Relaxed surfaces of KRb2HgInS3Te (P21/c)

Miller indices refer to the conventional cell with roughly a = 12.8 Å, b = 12.2 Å, c = 7.7 Å, beta = 88.3°. A slab's termination, or an adsorbate's site, needn't be the most stable one. Unless it was free, the lattice is the bulk crystal's, which may come from another functional.

A (011) slab (8 Hg, 8 In, 8 K, 16 Rb, 24 S and 8 Te atoms), relaxed in r2SCAN with the first 22 atoms held:
72
Lattice="12.7594 0 0 0.2313 14.3264 0 0 0 28.1438" pbc="T T F"
K 9.617 0.016 12.033
S 11.916 2.52 12.506
S 2.74 4.675 12.541
S 9.826 8.802 12.496
Rb 11.866 6.149 12.691
Te 7.075 2.445 12.797
Rb 7.822 6.143 12.803
K 3.027 7.826 13.049
S 2.856 11.052 13.042
Rb 5.053 13.853 13.661
Rb 1.009 13.957 13.704
Rb 11.981 10.564 14.44
Rb 7.938 10.668 14.483
K 9.732 2.369 15.095
S 10.135 13.469 15.102
Rb 4.937 4.051 15.341
Te 5.685 7.75 15.347
Rb 0.894 4.046 15.453
S 2.933 1.393 15.648
S 10.019 5.519 15.603
S 0.843 7.674 15.638
K 3.143 10.179 16.111
Rb 7.642 6.551 8.186
Rb 11.896 6.629 8.337
S 9.837 9.249 8.661
K 9.729 12.385 8.701
Te 5.494 3.554 8.76
Rb 5.062 14.325 9.037
S 2.858 11.733 9.052
Rb 0.51 0.066 9.172
S 9.842 1.294 9.164
S 0.608 3.621 9.196
K 2.992 5.889 9.654
Hg 7.878 2.858 10.029
In 11.105 3.148 10.164
S 9.686 5.107 10.185
Hg 4.796 10.853 10.382
Te 5.522 8.146 10.502
S 0.76 8.45 10.633
Hg 8.007 9.43 10.689
In 11.258 9.549 10.654
In 1.601 10.861 10.98
S 12.037 11.924 11.021
Te 7.194 12.182 11.031
S 2.832 0.968 11.375
In 1.408 2.929 11.488
Hg 4.661 3.017 11.477
Hg 8.098 7.178 16.667
In 11.351 7.265 16.656
S 9.927 9.226 16.769
Te 5.797 12.339 17.113
S 0.954 12.597 17.123
In 11.39 13.66 17.164
In 1.501 0.646 17.49
Hg 4.752 0.765 17.455
S 11.999 1.744 17.511
Te 7.238 2.049 17.642
Hg 8.195 13.668 17.762
S 3.074 5.088 17.959
In 1.655 7.047 17.98
Hg 4.882 7.337 18.115
K 9.768 4.306 18.49
S 12.151 6.574 18.948
S 2.918 8.901 18.98
Rb 12.249 10.129 18.972
Rb 7.928 10.196 19.107
S 10.133 12.788 19.091
Te 7.266 6.64 19.384
K 3.261 12.136 19.443
S 2.922 0.945 19.483
Rb 0.863 3.566 19.807
Rb 5.117 3.644 19.958

A (11-1) slab (8 Hg, 8 In, 8 K, 16 Rb, 24 S and 8 Te atoms), relaxed in r2SCAN:
72
Lattice="14.3283 0 0 -4.3411 14.4606 0 0 0 27.2211" pbc="T T F"
Hg 0.094 3.522 7.77
Te 2.093 5.145 7.826
S 12.763 1.843 7.918
K 4.159 2.388 8.47
Rb 5.733 14.414 8.685
Te 7.148 7.253 8.771
Rb -0.833 12.663 8.844
Rb 3.72 8.148 8.943
S 2.147 14.444 8.929
Hg 7.96 4.877 9.317
S 9.113 2.864 9.856
K 7.916 10.402 10.092
S 1.66 0.618 10.214
In 13.562 1.468 10.223
S 11.029 10.87 10.185
S 4.506 11.129 10.386
In 7.08 1.719 10.7
Rb -0.634 8.752 10.659
In 2.725 12.803 10.73
S 8.181 13.787 11.091
Rb 10.97 5.436 11.197
S 5.274 3.179 11.268
In -3.743 13.039 11.252
K 2.173 3.756 11.359
S 0.803 11.495 11.461
S -0.949 3.297 11.79
Te 2.347 7.168 12.213
Hg 2.943 9.939 12.255
Rb 6.053 6.384 12.445
S 7.758 0.054 12.459
Rb 4.062 0.146 12.708
Hg 10.795 10.203 12.799
Rb 10.503 1.991 12.984
K 5.91 12.371 13.016
Te 8.046 9.588 13.483
S -2.989 12.687 13.57
S 8.841 4.833 13.651
Te -2.194 7.933 13.738
Rb -0.31 1.069 14.237
K -0.058 5.15 14.205
Hg 9.385 7.318 14.422
Rb 6.131 2.914 14.514
S 2.435 3.006 14.762
Rb -0.201 11.136 14.776
Hg 2.909 7.582 14.966
Te 3.505 10.353 15.008
S 6.801 14.224 15.431
S 5.049 6.026 15.76
K 3.679 13.765 15.862
In 9.595 4.481 15.969
Rb 9.21 12.084 16.024
S 0.578 14.342 15.953
S 12 3.733 16.13
In 3.114 1.341 16.521
In 3.127 4.718 16.491
Rb 6.486 8.768 16.562
S 1.346 6.391 16.835
In 10.96 1.592 16.998
S 8.533 2.442 17.007
S 9.151 6.651 17.036
K -2.064 7.118 17.13
S 1.08 0.196 17.366
Hg -2.108 12.644 17.904
S 3.705 3.076 18.293
Rb 2.132 9.373 18.278
Rb 6.685 4.858 18.378
Rb 0.119 3.107 18.536
Te -1.296 10.268 18.451
K 6.034 0.672 18.751
S 11.758 1.217 19.303
Te 3.759 12.375 19.395
Hg 5.758 13.999 19.451

A (110) slab (8 Hg, 8 In, 8 K, 16 Rb, 24 S and 8 Te atoms), relaxed in r2SCAN with the first 36 atoms held:
72
Lattice="7.6974 0 0 -0.3834 17.57 0 0 0 33.1783" pbc="T T F"
K 0.31 9.269 12.202
K 3.156 0.222 12.451
S 4.585 14.883 12.647
Te 6.135 6.256 12.801
In 3.997 12.621 13.575
Hg 7.04 3.745 13.665
S 5.879 11.072 13.78
Rb 0.244 13.899 13.987
S 5.284 1.701 14.336
Rb 3.192 4.647 14.34
Te 2.286 8.276 14.933
S 0.736 17.206 15.098
S 2.894 12.696 15.737
Hg 4.122 10.293 15.786
In 7.166 1.413 15.871
Rb 4.092 15.814 16.009
S 0.571 3.567 16.062
Rb 7.041 6.652 16.456
Rb 0.273 10.918 16.722
S 6.742 14.003 17.116
Rb 3.222 1.756 17.17
In 0.148 16.157 17.307
S 4.42 4.874 17.442
Hg 3.192 7.277 17.393
S 6.578 0.364 18.08
Te 5.028 9.294 18.246
Rb 4.122 12.923 18.838
S 2.03 15.869 18.843
Rb 7.07 3.671 19.191
S 1.435 6.498 19.398
Hg 0.273 13.825 19.513
In 3.317 4.949 19.603
Te 1.179 11.314 20.378
S 2.729 2.687 20.532
K 4.158 17.348 20.728
K 7.004 8.301 20.976
S 6.71 5.732 8.245
Rb 3.15 10.664 8.547
Rb 1.164 0.693 8.7
S 4.009 13.954 8.671
Hg 4.388 16.29 8.796
In 7.446 7.895 9.046
Te 5.1 1.233 9.265
S 6.153 9.817 9.515
Rb 3.72 5.15 9.631
S 2.002 7.905 9.841
Hg 7.447 4.995 10.492
Rb 6.687 12.929 10.491
S 0.94 15.705 10.84
In 2.844 14.243 10.872
Te 1.228 2.975 11.604
S 2.365 11.946 11.741
K 4.151 9.038 11.961
K 6.536 17.528 12.256
K 0.778 0.042 20.922
K 3.163 8.532 21.217
S 4.949 5.624 21.437
Te 6.086 14.595 21.575
S 6.374 1.865 22.338
In 4.47 3.327 22.306
Rb 0.627 4.641 22.688
Hg -0.133 12.575 22.687
S 5.312 9.665 23.337
Rb 3.594 12.42 23.547
S 1.161 7.753 23.664
Te 2.214 16.337 23.913
In -0.132 9.675 24.132
Hg 2.926 1.28 24.382
S 3.305 3.616 24.507
Rb 6.15 16.877 24.478
Rb 4.164 6.906 24.632
S 0.604 11.838 24.933
